Relaxed structures: Fm-3m YSb(100) on Fm-3m TbTe(100)

1 cell of YSb(100) on 1 of TbTe(100), with [01-1] along [011]; the film is strained by −0.8% and −0.8% in the plane and +0.4% along its normal. The learned potential PET-MAD placed the film on the substrate, for up to three pairs of terminations. DFT then relaxed up to 6 Å on each side of the interface, with the rest of the substrate held and the rest of the film rigid, and the same atoms of each slab alone.

The interface (4 Sb, 4 Tb, 4 Te and 4 Y atoms), relaxed in r2SCAN+rVV10:
16
Lattice="4.3454 0 0 0 4.3454 0 0 0 35.84" pbc="T T F"
Te 0.015 4.304 6.903
Tb 2.187 2.132 7.53
Tb 0.017 4.301 10.012
Te 2.191 2.13 10.468
Te 0.039 4.292 13.291
Tb 2.212 2.119 13.484
Tb 0.06 4.284 16.42
Te 2.233 2.111 16.506
Sb 0.073 4.279 19.486
Y 2.246 2.106 19.609
Y 0.078 4.277 22.609
Sb 2.251 2.104 22.662
Sb 0.079 4.275 25.691
Y 2.253 2.102 25.775
Y 0.076 4.277 28.684
Sb 2.25 2.104 28.944

The strained slab of Fm-3m YSb(100) alone (4 Sb and 4 Y atoms), relaxed in r2SCAN+rVV10:
8
Lattice="4.3454 0 0 0 4.3454 0 0 0 23.04" pbc="T T F"
Sb 0.087 4.274 6.752
Y 2.26 2.101 6.992
Y 0.09 4.272 9.916
Sb 2.262 2.099 10.011
Sb 0.092 4.268 13.025
Y 2.266 2.095 13.109
Y 0.09 4.27 16.018
Sb 2.263 2.097 16.278
